Relaxed surfaces of AgZn7Ta16O48 (C2/m)

Miller indices refer to the conventional cell with roughly a = 13.4 Å, b = 13.4 Å, c = 9.2 Å, beta = 89.7°. A slab's termination, or an adsorbate's site, needn't be the most stable one. Unless it was free, the lattice is the bulk crystal's, which may come from another functional.

A (110) slab (2 Ag, 96 O, 32 Ta and 14 Zn atoms, net moment 2 μB), relaxed in r2SCAN with the first 83 atoms held:
144
Lattice="9.2224 0 0 0.0351 9.505 0 0 0 33.5502" pbc="T T F"
O 4.712 5.719 11.74
O 4.697 0.944 11.762
O 7.624 1.027 11.844
O 1.724 5.778 11.84
O 7.671 5.774 11.831
O 1.913 1.117 11.934
O 6.339 3.399 12.272
O 3.081 3.465 12.326
O 3.07 8.142 12.267
O 6.363 8.152 12.278
O 0.094 3.323 12.35
O 0.105 8.039 12.381
Zn 4.695 2.419 13.232
Ta 7.746 2.435 13.249
Zn 4.717 7.2 13.222
Ta 1.634 2.474 13.288
Ta 1.668 7.156 13.251
Ta 7.765 7.171 13.266
O 0.094 1.539 14.139
O 0.105 6.276 14.149
O 6.339 1.46 14.215
O 3.098 6.211 14.215
O 6.335 6.209 14.213
O 3.081 1.515 14.281
O 7.678 3.832 14.642
O 1.762 8.594 14.645
O 7.709 8.586 14.641
O 1.725 3.871 14.681
O 4.712 3.912 14.722
O 4.721 8.686 14.7
Zn 0.088 0.058 15.618
Ta 3.151 0.064 15.6
Ta 6.247 0.052 15.636
Zn 0.105 4.81 15.618
Ta 3.181 4.822 15.63
Ta 6.252 4.798 15.606
O 4.712 0.934 16.536
O 4.721 5.708 16.514
O 1.724 1.034 16.595
O 7.671 1.026 16.591
O 7.708 5.749 16.555
O 1.755 5.788 16.594
O 3.098 3.411 17.023
O 6.335 3.409 17.021
O 6.352 8.105 16.955
O 3.095 8.16 17.021
O 0.105 3.344 17.087
O 0.117 8.081 17.097
Ta 7.8 7.146 17.948
Ta 1.668 2.449 17.97
Zn 4.717 2.42 18.014
Ta 7.765 2.464 17.985
Ta 1.687 7.185 17.987
Zn 4.738 7.201 18.003
O 0.105 1.581 18.855
O 6.352 6.155 18.909
O 0.117 6.297 18.886
O 3.07 1.468 18.958
O 6.363 1.478 18.968
O 3.095 6.222 18.964
O 7.52 8.503 19.302
O 1.762 3.846 19.405
O 7.709 3.842 19.396
O 1.809 8.593 19.392
O 4.721 3.902 19.496
O 4.736 8.676 19.474
Ta 6.254 0.046 20.348
Ag 0.105 0.069 20.37
Ta 3.179 0.092 20.393
Zn 0.123 4.822 20.37
Ta 3.186 4.803 20.376
Ta 6.282 4.84 20.364
O 4.747 5.742 21.245
O 4.732 0.967 21.267
O 7.659 1.05 21.349
O 1.759 5.801 21.345
O 7.706 5.797 21.336
O 1.949 1.14 21.439
O 6.374 3.422 21.777
O 3.116 3.488 21.831
O 3.105 8.165 21.772
O 6.398 8.175 21.783
O 0.129 3.346 21.855
O 6.434 3.133 7.444
O 2.958 7.727 7.403
O 6.391 7.671 7.354
O 2.974 3.131 7.453
O 0.091 3.075 7.587
O 0.076 7.764 7.562
Zn 4.706 3.34 8.02
Zn 4.687 7.933 8.003
Ta 7.728 7.129 8.509
Ta 1.66 2.512 8.586
Ta 7.742 2.509 8.583
Ta 1.63 7.177 8.563
O 0.084 1.257 9.138
O 2.83 1.154 9.343
O 6.549 1.164 9.339
O 6.512 5.782 9.278
O 2.866 5.854 9.331
O 0.083 5.98 9.259
O 7.517 8.295 9.903
O 4.713 8.673 9.918
O 7.724 3.646 10.038
O 1.695 3.652 10.04
O 4.693 3.865 9.985
O 1.798 8.373 9.964
Ag 0.086 0.045 10.825
Ta 6.228 0.049 10.846
Ta 3.153 0.074 10.877
Ta 3.174 4.809 10.885
Ta 6.249 4.817 10.876
Zn 0.096 4.853 10.89
O 0.135 8.107 21.964
Zn 4.736 2.507 22.737
Zn 4.749 7.272 22.704
Ta 1.669 2.508 22.801
Ta 7.804 2.484 22.751
Ta 1.691 7.198 22.771
Ta 7.811 7.196 22.778
O 6.342 1.332 23.609
O 3.165 6.073 23.615
O 6.34 6.064 23.613
O 3.15 1.379 23.686
O 0.134 1.557 23.666
O 0.139 6.269 23.679
O 1.955 3.581 24.334
O 7.532 3.554 24.275
O 1.989 8.305 24.278
O 7.529 8.275 24.303
O 4.761 8.443 24.304
O 4.754 3.679 24.363
Ta 3.191 0.125 25.039
Ta 6.272 0.126 25.016
Ta 3.219 4.9 25.047
Ta 6.293 4.879 25.035
Zn 0.128 0.891 25.626
Zn 0.154 5.651 25.639
O 4.742 0.648 26.075
O 7.606 0.728 26.146
O 4.765 5.461 26.068
O 1.858 0.699 26.186
O 1.9 5.526 26.181
O 7.634 5.459 26.168

A (001) slab (2 Ag, 96 O, 32 Ta and 14 Zn atoms, net moment 2 μB), relaxed in r2SCAN:
144
Lattice="9.505 0 0 -0.0232 9.505 0 0 0 33.3625" pbc="T T F"
O 9.31 0.466 7.243
Zn 0.44 2.179 7.384
O 4.219 5.37 7.425
O 5.32 8.829 7.435
O 0.696 3.961 7.472
Zn 4.76 7.102 7.481
Ta 9.297 9.399 9.015
O 1.344 1.363 9.149
O 5.959 1.602 9.087
O 3.443 3.168 9.111
O 8.116 3.506 9.136
Ta 0.25 4.672 9.135
Ta 4.525 4.71 9.139
O 1.317 6.237 9.122
O 8.177 7.9 9.054
Ta 5 9.487 9.149
O 6.059 6.087 9.158
O 3.476 8.068 9.155
O 8.297 0.972 10.081
Ta 7.116 2.548 10.412
O 3.626 5.643 10.445
O 1 8.587 10.356
O 5.924 8.557 10.439
O 3.776 0.806 10.489
Ta 2.446 2.168 10.466
O 1.114 3.755 10.47
O 5.714 3.859 10.494
O 8.574 5.634 10.495
Ta 7.168 6.902 10.452
Ta 2.374 7.24 10.456
O 6.243 1.475 12.04
O 8.073 3.204 12.023
Ag 9.496 0.001 12.059
O 1.516 1.476 12.075
O 3.338 3.186 12.065
Zn 0.007 4.723 12.143
Zn 4.795 4.688 12.147
O 1.465 6.24 12.068
O 6.236 6.194 12.059
O 8.035 7.931 12.053
O 3.297 7.972 12.057
Zn 4.763 9.47 12.148
Ta 7.103 2.274 13.583
Ta 2.453 2.414 13.623
Ta 2.384 6.99 13.605
Ta 7.166 7.139 13.612
O 3.794 0.914 13.732
O 8.553 0.932 13.749
O 1.012 3.749 13.692
O 5.782 3.745 13.725
O 3.832 5.64 13.689
O 8.544 5.677 13.727
O 5.751 8.502 13.691
O 1.105 8.425 13.888
O 1.443 1.39 15.043
O 6.184 1.353 15.027
O 8.136 3.285 15.032
O 8.132 8.065 15.027
O 3.399 3.312 15.058
Ta 9.485 4.683 15.141
O 1.469 6.043 15.052
O 6.185 6.134 15.056
O 3.436 7.982 15.063
Ta 4.711 9.428 15.144
Ta 0.094 9.462 15.145
Ta 4.833 4.734 15.151
O 3.88 0.822 16.677
O 8.653 0.841 16.675
Zn 2.4 2.305 16.686
Zn 7.19 2.32 16.672
O 0.924 3.79 16.688
O 5.695 3.81 16.677
O 3.889 5.593 16.686
O 8.66 5.613 16.674
Zn 2.394 7.083 16.691
Zn 7.184 7.098 16.676
O 0.931 8.562 16.688
O 5.704 8.581 16.686
Ta 0.099 4.72 18.221
Ta 4.751 4.669 18.211
Ta 9.467 9.446 18.217
Ta 4.85 9.48 18.219
O 1.452 1.338 18.336
O 6.148 1.421 18.3
O 3.399 3.269 18.306
O 8.115 3.36 18.31
O 1.448 6.118 18.331
O 6.185 6.091 18.304
O 3.4 8.05 18.335
O 8.141 8.013 18.319
O 8.479 0.978 19.474
O 1.041 3.726 19.635
O 3.802 5.658 19.638
O 1.031 8.471 19.614
O 5.79 8.489 19.63
O 3.833 0.901 19.671
O 5.752 3.763 19.673
O 8.572 5.654 19.67
Ta 7.131 6.989 19.739
Ta 2.418 2.264 19.751
Ta 7.2 2.413 19.757
Ta 2.481 7.129 19.779
Zn 0.072 4.68 21.22
Zn 4.79 4.715 21.216
Zn 4.798 9.438 21.215
O 6.287 1.431 21.305
O 1.549 1.472 21.309
O 3.348 3.209 21.304
O 8.119 3.163 21.295
O 1.511 6.199 21.339
O 6.247 6.217 21.297
O 3.341 7.928 21.323
O 8.069 7.927 21.288
Ag 0.089 9.402 21.304
O 3.66 0.846 22.923
Ta 7.21 2.163 22.906
Ta 2.416 2.501 22.91
O 1.01 3.769 22.867
O 5.958 3.76 22.917
O 3.87 5.544 22.868
O 8.47 5.649 22.892
Ta 7.139 7.235 22.897
O 5.808 8.597 22.873
O 8.584 0.816 23.006
Ta 2.468 6.855 22.95
O 1.287 8.431 23.282
O 6.108 1.335 24.208
O 8.267 3.166 24.24
O 3.525 3.316 24.204
Ta 5.059 4.693 24.224
Ta 9.334 4.731 24.228
O 1.468 5.897 24.226
O 8.24 8.04 24.214
Ta 4.561 9.422 24.214
Ta 0.287 0.004 24.347
O 1.407 1.503 24.309
O 6.141 6.235 24.251
O 3.625 7.802 24.276
O 4.264 0.574 25.927
Zn 4.824 2.301 25.881
O 5.365 4.034 25.937
O 8.888 5.442 25.891
Zn 9.144 7.224 25.978
O 0.274 8.937 26.12

A (110) slab (2 Ag, 96 O, 32 Ta and 14 Zn atoms, net moment 2 μB), relaxed in r2SCAN with the first 84 atoms held:
144
Lattice="9.2224 0 0 0.0351 9.505 0 0 0 33.5762" pbc="T T F"
O 0.058 1.516 11.792
O 0.07 6.253 11.802
O 6.303 1.437 11.867
O 3.046 1.492 11.934
O 3.063 6.188 11.868
O 6.3 6.186 11.866
O 1.69 3.848 12.334
O 7.643 3.809 12.295
O 1.727 8.571 12.298
O 7.674 8.563 12.294
O 4.677 3.889 12.375
O 4.686 8.663 12.353
Zn 0.053 0.035 13.271
Ta 3.116 0.04 13.253
Ta 6.212 0.029 13.289
Zn 0.07 4.787 13.271
Ta 3.146 4.799 13.282
Ta 6.217 4.775 13.259
O 4.676 0.911 14.189
O 1.689 1.011 14.248
O 7.636 1.003 14.244
O 4.686 5.685 14.167
O 7.673 5.726 14.208
O 1.72 5.765 14.246
O 6.317 8.082 14.608
O 0.07 3.321 14.74
O 3.063 3.388 14.675
O 6.3 3.386 14.674
O 0.082 8.058 14.75
O 3.059 8.137 14.674
Ta 1.633 2.426 15.623
Ta 7.73 2.441 15.638
Ta 7.764 7.123 15.601
Ta 1.652 7.162 15.64
Zn 4.681 2.397 15.667
Zn 4.703 7.178 15.656
O 0.07 1.558 16.508
O 0.082 6.274 16.538
O 3.035 1.445 16.61
O 6.328 1.455 16.621
O 6.317 6.132 16.562
O 3.059 6.199 16.617
O 7.674 3.819 17.049
O 7.485 8.48 16.955
O 1.774 8.57 17.045
O 1.727 3.823 17.058
O 4.686 3.879 17.149
O 4.701 8.653 17.127
Ag 0.07 0.046 18.023
Ta 6.219 0.023 18.001
Ta 3.144 0.069 18.046
Zn 0.088 4.799 18.023
Ta 3.151 4.78 18.029
Ta 6.247 4.817 18.017
O 4.697 0.944 18.919
O 4.712 5.719 18.897
O 7.624 1.027 19.002
O 1.724 5.778 18.997
O 7.671 5.774 18.989
O 1.913 1.117 19.092
O 6.339 3.399 19.429
O 3.07 8.142 19.425
O 6.363 8.152 19.436
O 0.094 3.323 19.508
O 3.081 3.465 19.484
O 0.105 8.039 19.539
Zn 4.695 2.419 20.39
Ta 7.746 2.435 20.407
Ta 1.634 2.474 20.445
Ta 1.668 7.156 20.409
Zn 4.717 7.2 20.38
Ta 7.765 7.171 20.424
O 0.094 1.539 21.297
O 0.105 6.276 21.307
O 3.081 1.515 21.439
O 6.339 1.46 21.372
O 3.098 6.211 21.373
O 6.335 6.209 21.371
O 7.678 3.832 21.8
O 1.725 3.871 21.839
O 1.762 8.594 21.803
O 7.709 8.586 21.798
O 4.712 3.912 21.88
O 4.721 8.686 21.858
O 7.548 9.206 7.334
O 1.866 9.253 7.334
O 1.813 4.11 7.499
O 7.542 4.119 7.485
O 4.678 4.163 7.606
O 4.699 8.773 7.63
Zn 0.064 4.055 8.01
Ag 0.059 0.455 8.285
Ta 3.139 4.709 8.64
Ta 6.224 4.715 8.639
Ta 3.177 9.481 8.58
Ta 6.227 9.471 8.564
O 4.669 1.209 9.211
O 4.68 5.909 9.332
O 1.818 1.25 9.45
O 7.536 1.255 9.391
O 1.886 6.004 9.398
O 7.476 6.001 9.402
O 0.068 3.315 10
O 3.076 3.481 10.041
O 6.273 3.472 10.023
O 3.047 8.256 9.976
O 6.335 8.266 9.976
O 0.077 8.068 10.067
Zn 4.671 2.332 10.901
Ta 7.738 2.4 10.937
Zn 4.685 7.091 10.928
Ta 1.589 7.152 10.877
Ta 7.78 7.156 10.886
Ta 1.589 2.444 10.951
Zn 0.118 9.503 22.741
Ta 6.224 0.038 22.776
Ta 3.151 0.051 22.762
Zn 0.099 4.765 22.774
Ta 3.188 4.796 22.793
Ta 6.246 4.783 22.775
O 1.677 1.182 23.639
O 7.703 1.174 23.628
O 1.728 5.947 23.641
O 7.728 5.923 23.627
O 4.709 0.947 23.703
O 4.723 5.713 23.703
O 2.885 3.701 24.301
O 6.536 3.702 24.294
O 0.112 8.338 24.348
O 6.558 8.445 24.282
O 2.9 8.481 24.304
O 0.091 3.586 24.368
Ta 1.632 2.376 25.047
Ta 7.771 2.369 25.04
Ta 7.804 7.125 25.035
Ta 1.668 7.152 25.044
Zn 4.699 1.6 25.65
Zn 4.732 6.38 25.662
O 0.088 1.805 26.066
O 0.122 6.576 26.064
O 2.959 1.782 26.189
O 6.442 1.786 26.183
O 6.476 6.549 26.186
O 2.992 6.556 26.191

A (010) slab (2 Ag, 96 O, 32 Ta and 14 Zn atoms, net moment 2 μB), relaxed in r2SCAN with the first 60 atoms held:
144
Lattice="9.2224 0 0 0.0702 13.4583 0 0 0 27.7235" pbc="T T F"
Ag 0 0 12.18
Ta 3.074 0.032 12.18
O 4.627 1.269 12.18
O 7.554 1.385 12.18
O 1.843 1.513 12.18
Ta 1.563 3.429 12.18
Zn 4.625 3.351 12.18
Ta 7.675 3.375 12.18
O 7.608 5.348 12.18
O 1.655 5.402 12.18
O 4.642 5.46 12.18
Zn 0.035 6.729 12.18
Ta 3.111 6.746 12.18
Ta 6.182 6.713 12.18
O 4.651 7.998 12.18
O 1.685 8.111 12.18
O 7.637 8.056 12.18
Ta 7.729 10.029 12.18
Ta 1.617 10.084 12.18
Zn 4.668 10.107 12.18
O 7.449 11.946 12.18
O 1.739 12.073 12.18
O 4.666 12.189 12.18
Ta 6.219 13.426 12.18
O 0.023 3.369 13.443
O 9.269 10.09 13.443
O 6.268 3.366 13.552
O 3.011 3.452 13.561
O 6.282 10.006 13.561
O 3.024 10.092 13.552
O 6.258 0.008 14.168
O 3.028 6.731 14.163
O 6.264 6.728 14.163
O 3.035 13.451 14.168
O 0 0 14.321
O 0.035 6.729 14.255
Zn 4.611 0 15.508
O 1.657 1.992 15.531
O 7.604 1.983 15.534
O 4.616 2.096 15.506
Zn 0.018 3.365 15.537
Ta 3.081 3.356 15.52
O 1.654 4.746 15.539
O 7.601 4.737 15.542
Ta 1.598 6.719 15.513
Ta 7.695 6.74 15.513
O 1.692 8.721 15.542
O 7.639 8.712 15.539
Zn 0.053 10.094 15.537
Ta 6.212 10.102 15.52
O 4.676 11.362 15.506
O 1.689 11.475 15.534
O 7.636 11.466 15.531
Ta 7.66 0.01 15.56
Ta 6.176 3.373 15.554
O 4.641 4.633 15.568
Zn 4.646 6.729 15.565
O 4.651 8.825 15.568
Ta 3.116 10.085 15.554
Ta 1.633 13.448 15.56
O 2.957 0.008 7.444
O 2.883 6.737 7.388
O 6.41 6.721 7.388
O 6.336 13.45 7.444
O 0 0 7.588
O 0.035 6.729 7.602
Zn 4.646 6.729 7.708
Zn 4.611 0 8.398
O 4.639 4.525 8.433
O 4.654 8.933 8.433
O 1.674 2.089 8.635
O 7.567 2.069 8.613
O 1.674 4.663 8.646
O 7.619 8.795 8.646
O 1.725 11.389 8.613
O 7.619 11.369 8.635
Ta 1.61 0.014 8.659
O 4.625 2.098 8.727
O 7.602 4.643 8.659
Ta 1.603 6.739 8.722
Ta 7.69 6.719 8.722
O 1.691 8.816 8.659
O 4.668 11.361 8.727
Ta 7.683 13.445 8.659
Zn 0.021 3.372 8.919
Ta 3.082 3.381 8.939
Ta 6.182 3.355 8.935
Ta 3.111 10.103 8.935
Ta 6.211 10.077 8.939
Zn 9.272 10.086 8.919
O 0 0 10.063
O 0.035 6.729 10.111
O 6.353 0.005 10.234
O 2.939 13.453 10.234
O 2.88 6.735 10.256
O 6.413 6.723 10.256
O 6.197 3.394 10.787
O 3.076 3.464 10.781
O 6.217 9.994 10.781
O 3.096 10.065 10.787
O 0.021 3.362 10.913
O 9.271 10.096 10.913
O 0.035 6.729 16.725
O 0 0 16.825
O 6.161 0.01 16.935
O 3.082 6.723 16.927
O 6.211 6.735 16.927
O 3.132 13.449 16.935
O 6.399 3.334 17.467
O 2.855 3.369 17.461
O 2.893 10.124 17.467
O 6.438 10.09 17.461
O 9.238 3.345 17.615
O 0.054 10.114 17.615
Zn 0 0 18.809
Ta 6.146 0.015 18.786
Ta 3.109 6.722 18.777
Ta 6.184 6.736 18.777
Ta 3.147 13.443 18.786
Ta 1.603 3.323 18.996
Ta 7.68 3.327 19.017
Ta 1.613 10.132 19.017
Ta 7.689 10.136 18.996
O 4.609 1.222 19.148
O 1.665 1.278 19.079
O 7.592 1.267 19.087
O 7.495 5.394 19.143
O 1.798 8.064 19.143
O 1.701 12.191 19.087
O 4.684 12.236 19.148
O 7.627 12.18 19.079
O 1.78 5.405 19.152
O 4.645 5.506 19.176
Ag 0.035 6.729 19.153
O 4.647 7.953 19.176
O 7.512 8.054 19.152
Zn 4.632 3.44 19.846
Zn 4.66 10.018 19.846
O 0.025 3.386 20.122
O 9.268 10.072 20.122
O 2.887 3.32 20.323
O 6.376 3.308 20.325
O 6.406 10.138 20.323
O 2.917 10.15 20.325

A (100) slab (2 Ag, 96 O, 32 Ta and 14 Zn atoms, net moment 1.4 μB), relaxed in r2SCAN with the first 60 atoms held:
144
Lattice="9.2224 0 0 0 13.4258 0 0 0 27.8879" pbc="T T F"
Zn 0.035 0 12.196
Ta 3.111 0 12.213
Ta 6.182 0 12.18
O 3.028 1.983 12.197
O 6.264 1.983 12.195
O 0.035 2.075 12.196
Ta 1.598 3.333 12.186
Ta 7.695 3.333 12.207
Zn 4.646 3.385 12.196
O 0.035 4.572 12.196
O 3 4.725 12.188
O 6.293 4.725 12.204
Ag 0.035 6.713 12.196
Ta 3.109 6.713 12.228
Ta 6.184 6.713 12.164
O 3 8.701 12.188
O 6.293 8.701 12.204
O 0.035 8.854 12.196
Zn 4.646 10.041 12.196
Ta 1.598 10.093 12.186
Ta 7.695 10.093 12.207
O 0.035 11.351 12.196
O 3.028 11.443 12.197
O 6.264 11.443 12.195
O 4.651 0 13.465
O 7.637 0 13.523
O 4.662 6.713 13.465
O 1.685 0 13.577
O 7.589 6.713 13.582
O 1.878 6.713 13.709
O 1.692 3.362 14.188
O 7.639 3.359 14.179
O 1.692 10.064 14.188
O 7.639 10.067 14.179
O 4.651 3.387 14.292
O 4.651 10.038 14.292
Ta 7.729 0 15.496
O 6.282 1.38 15.473
Zn 4.66 6.713 15.548
O 6.282 12.045 15.473
Ta 1.617 0 15.551
Zn 4.668 0 15.574
O 0.047 1.263 15.556
O 3.024 1.372 15.559
Ta 6.212 3.339 15.569
Zn 0.053 3.356 15.561
Ta 3.116 3.374 15.552
O 3.046 5.333 15.648
O 6.303 5.341 15.563
O 0.058 5.45 15.565
Ta 1.598 6.713 15.626
Ta 7.711 6.713 15.571
O 0.058 7.976 15.565
O 3.046 8.093 15.648
O 6.303 8.085 15.563
Zn 0.053 10.069 15.561
Ta 3.116 10.052 15.552
Ta 6.212 10.086 15.569
O 3.024 12.054 15.559
O 0.047 12.163 15.556
O 1.777 3.333 7.419
O 7.517 3.327 7.422
O 1.777 10.092 7.419
O 7.517 10.099 7.422
O 4.642 3.295 7.601
O 4.642 10.131 7.601
Zn 0.036 3.371 7.947
Zn 0.036 10.055 7.947
O 6.264 5.418 8.544
O 6.264 8.008 8.544
O 0.035 1.223 8.607
O 2.993 5.423 8.601
O 0.029 5.489 8.556
O 0.029 7.937 8.556
O 2.993 8.003 8.601
O 0.035 12.203 8.607
O 2.99 1.278 8.68
O 6.294 1.277 8.671
Ta 3.083 3.359 8.712
Ta 6.214 3.356 8.719
Ta 3.083 10.067 8.712
Ta 6.214 10.07 8.719
O 2.99 12.148 8.68
O 6.294 12.148 8.671
Ta 7.664 6.713 8.841
Zn 4.642 0 8.915
Ta 1.586 6.713 8.91
Zn 4.631 6.713 8.919
Ta 1.582 0 8.978
Ta 7.707 0 8.958
O 4.644 3.386 10.124
O 4.644 10.04 10.124
O 1.802 3.337 10.277
O 7.475 3.351 10.277
O 1.802 10.089 10.277
O 7.475 10.074 10.277
O 1.722 6.713 10.741
O 7.487 6.713 10.652
O 1.61 0 10.835
O 7.678 0 10.813
O 4.643 0 10.929
O 4.644 6.713 10.922
O 4.678 3.314 16.83
O 4.678 10.111 16.83
O 7.698 3.306 16.948
O 7.698 10.12 16.948
O 1.622 3.31 16.954
O 1.622 10.116 16.954
O 1.738 0 17.53
O 7.542 0 17.471
O 1.81 6.713 17.544
O 7.513 6.713 17.492
O 4.664 0 17.653
O 4.673 6.713 17.664
Zn 4.664 3.311 18.823
Ta 1.608 3.424 18.802
Ta 7.725 3.418 18.804
Ta 1.608 10.002 18.802
Ta 7.725 10.008 18.804
Zn 4.664 10.115 18.823
Ag 0.039 0 18.858
O 0.054 4.704 18.92
O 0.054 8.721 18.92
Ta 3.091 0 19.099
Ta 6.211 0 19.065
O 2.991 2.067 19.085
O 6.332 2.07 19.078
O 3.049 4.638 19.137
O 6.297 4.64 19.136
Ta 3.127 6.713 19.099
Ta 6.237 6.713 19.073
O 3.049 8.787 19.137
O 6.297 8.785 19.136
O 2.991 11.358 19.085
O 6.332 11.356 19.078
O 0.055 2.345 19.353
Zn 0.08 6.713 19.387
O 0.055 11.081 19.353
O 1.662 0 20.23
O 4.666 0 20.207
O 7.667 0 20.186
O 4.687 6.713 20.218
O 1.75 6.713 20.296
O 7.619 6.713 20.263
